Relaxed surfaces of WRu3Si2 (P4/mmm)

Miller indices refer to the conventional cell with roughly a = 2.9 Å, c = 9.6 Å. A slab's termination, or an adsorbate's site, needn't be the most stable one. Unless it was free, the lattice is the bulk crystal's, which may come from another functional.

A (110) slab (12 Ru, 8 Si and 4 W atoms), relaxed in RPBE:
24
Lattice="4.1004 0 0 0 9.6594 0 0 0 20.8907" pbc="T T F"
Si 0 3.273 7.241
Si 0 6.386 7.241
Ru 2.05 1.8 7.43
Ru 2.05 4.83 7.35
Ru 2.05 7.86 7.43
W 0 0 7.701
Si 2.05 3.363 9.325
Si 2.05 6.296 9.325
Ru 0 1.932 9.437
Ru 0 4.83 9.421
Ru 0 7.728 9.437
W 2.05 0 9.48
W 0 0 11.411
Ru 2.05 1.932 11.454
Ru 2.05 4.83 11.47
Ru 2.05 7.728 11.454
Si 0 3.363 11.566
Si 0 6.296 11.566
W 2.05 0 13.19
Ru 0 1.8 13.461
Ru 0 4.83 13.541
Ru 0 7.86 13.461
Si 2.05 3.273 13.65
Si 2.05 6.386 13.65

A (110) slab with CO added as an adsorbate (1 C, 1 O, 24 Ru, 16 Si and 8 W atoms), relaxed in RPBE with the first 24 atoms held:
50
Lattice="8.2009 0 0 0 9.6594 0 0 0 20.8907" pbc="T T F"
Si 0 3.273 5.991
Si 4.1 3.273 5.991
Si 0 6.386 5.991
Si 4.1 6.386 5.991
Ru 2.05 4.83 6.1
Ru 6.151 4.83 6.1
Ru 2.05 1.8 6.18
Ru 6.151 1.8 6.18
Ru 2.05 7.86 6.18
Ru 6.151 7.86 6.18
W 0 0 6.451
W 4.1 0 6.451
Si 2.05 3.363 8.075
Si 6.151 3.363 8.075
Si 2.05 6.296 8.075
Si 6.151 6.296 8.075
W 2.05 0 8.23
W 6.151 0 8.23
Ru 0 1.932 8.187
Ru 4.1 1.932 8.187
Ru 0 4.83 8.171
Ru 4.1 4.83 8.171
Ru 0 7.728 8.187
Ru 4.1 7.728 8.187
W 0 0 10.194
W 4.1 0 10.193
Ru 2.04 1.925 10.213
Ru 6.161 1.925 10.213
Ru 2.069 4.83 10.194
Ru 6.132 4.83 10.194
Ru 2.04 7.734 10.213
Ru 6.161 7.734 10.213
Si 4.1 3.343 10.307
Si 0 3.388 10.263
Si 0 6.272 10.263
Si 4.1 6.317 10.307
W 2.007 0 11.996
W 6.194 0 11.996
Ru 4.1 1.798 12.218
Ru 0 1.91 12.22
Ru 0 4.83 12.248
Ru 0 7.75 12.22
Ru 4.1 7.861 12.218
Ru 4.1 4.83 12.274
Si 2.065 3.291 12.396
Si 6.136 3.291 12.396
Si 2.065 6.368 12.396
Si 6.136 6.368 12.396
C 0 0 13.21
O 0 0 14.45

A (110) slab with CO added as an adsorbate (1 C, 1 O, 24 Ru, 16 Si and 8 W atoms), relaxed in RPBE with the first 24 atoms held:
50
Lattice="8.2009 0 0 0 9.6594 0 0 0 20.8907" pbc="T T F"
Si 0 3.273 5.991
Si 4.1 3.273 5.991
Si 0 6.386 5.991
Si 4.1 6.386 5.991
Ru 2.05 4.83 6.1
Ru 6.151 4.83 6.1
Ru 2.05 1.8 6.18
Ru 6.151 1.8 6.18
Ru 2.05 7.86 6.18
Ru 6.151 7.86 6.18
W 0 0 6.451
W 4.1 0 6.451
Si 2.05 3.363 8.075
Si 6.151 3.363 8.075
Si 2.05 6.296 8.075
Si 6.151 6.296 8.075
W 2.05 0 8.23
W 6.151 0 8.23
Ru 0 1.932 8.187
Ru 4.1 1.932 8.187
Ru 0 4.83 8.171
Ru 4.1 4.83 8.171
Ru 0 7.728 8.187
Ru 4.1 7.728 8.187
W 4.1 0.012 10.192
Ru 2.021 1.95 10.216
Ru 6.18 1.95 10.216
Ru 2.054 4.851 10.211
Ru 6.147 4.851 10.211
Ru 2.064 7.734 10.198
Ru 6.137 7.734 10.198
W 0 9.645 10.165
Si 0 3.384 10.3
Si 4.1 3.367 10.301
Si 0 6.294 10.296
Si 4.1 6.298 10.314
W 2.048 9.625 11.949
W 6.153 9.625 11.949
Ru 4.1 1.845 12.185
Ru 0 7.791 12.181
Ru 4.1 7.866 12.212
Ru 0 4.805 12.278
Ru 4.1 4.832 12.289
Ru 0 1.79 12.364
Si 2.053 3.26 12.395
Si 6.148 3.26 12.395
Si 2.064 6.367 12.396
Si 6.137 6.367 12.396
C 0 1.377 14.223
O 0 1.157 15.367

A (110) slab with CO added as an adsorbate (1 C, 1 O, 24 Ru, 16 Si and 8 W atoms), relaxed in RPBE with the first 24 atoms held:
50
Lattice="8.2009 0 0 0 9.6594 0 0 0 20.8907" pbc="T T F"
Si 0 3.273 5.991
Si 4.1 3.273 5.991
Si 0 6.386 5.991
Si 4.1 6.386 5.991
Ru 2.05 4.83 6.1
Ru 6.151 4.83 6.1
Ru 2.05 1.8 6.18
Ru 6.151 1.8 6.18
Ru 2.05 7.86 6.18
Ru 6.151 7.86 6.18
W 0 0 6.451
W 4.1 0 6.451
Si 2.05 3.363 8.075
Si 6.151 3.363 8.075
Si 2.05 6.296 8.075
Si 6.151 6.296 8.075
W 2.05 0 8.23
W 6.151 0 8.23
Ru 0 1.932 8.187
Ru 4.1 1.932 8.187
Ru 0 4.83 8.171
Ru 4.1 4.83 8.171
Ru 0 7.728 8.187
Ru 4.1 7.728 8.187
W 4.081 0 10.171
W 8.196 0 10.199
Ru 2.041 1.918 10.213
Ru 6.157 1.905 10.216
Ru 2.075 4.83 10.203
Ru 6.135 4.83 10.169
Ru 2.041 7.741 10.213
Ru 6.157 7.754 10.216
Si 4.104 3.336 10.305
Si 8.195 3.395 10.254
Si 4.104 6.323 10.305
Si 8.195 6.264 10.254
W 1.978 0 12.024
W 6.202 0 12.048
Ru 4.101 1.812 12.214
Ru 8.191 1.938 12.193
Ru 8.191 4.83 12.249
Ru 8.191 7.721 12.193
Ru 4.101 7.847 12.214
Ru 4.144 4.83 12.267
Si 2.068 3.341 12.376
Si 6.127 3.274 12.408
Si 2.068 6.319 12.376
Si 6.127 6.386 12.408
C 8.175 0 13.041
O 0.87 0 14.003
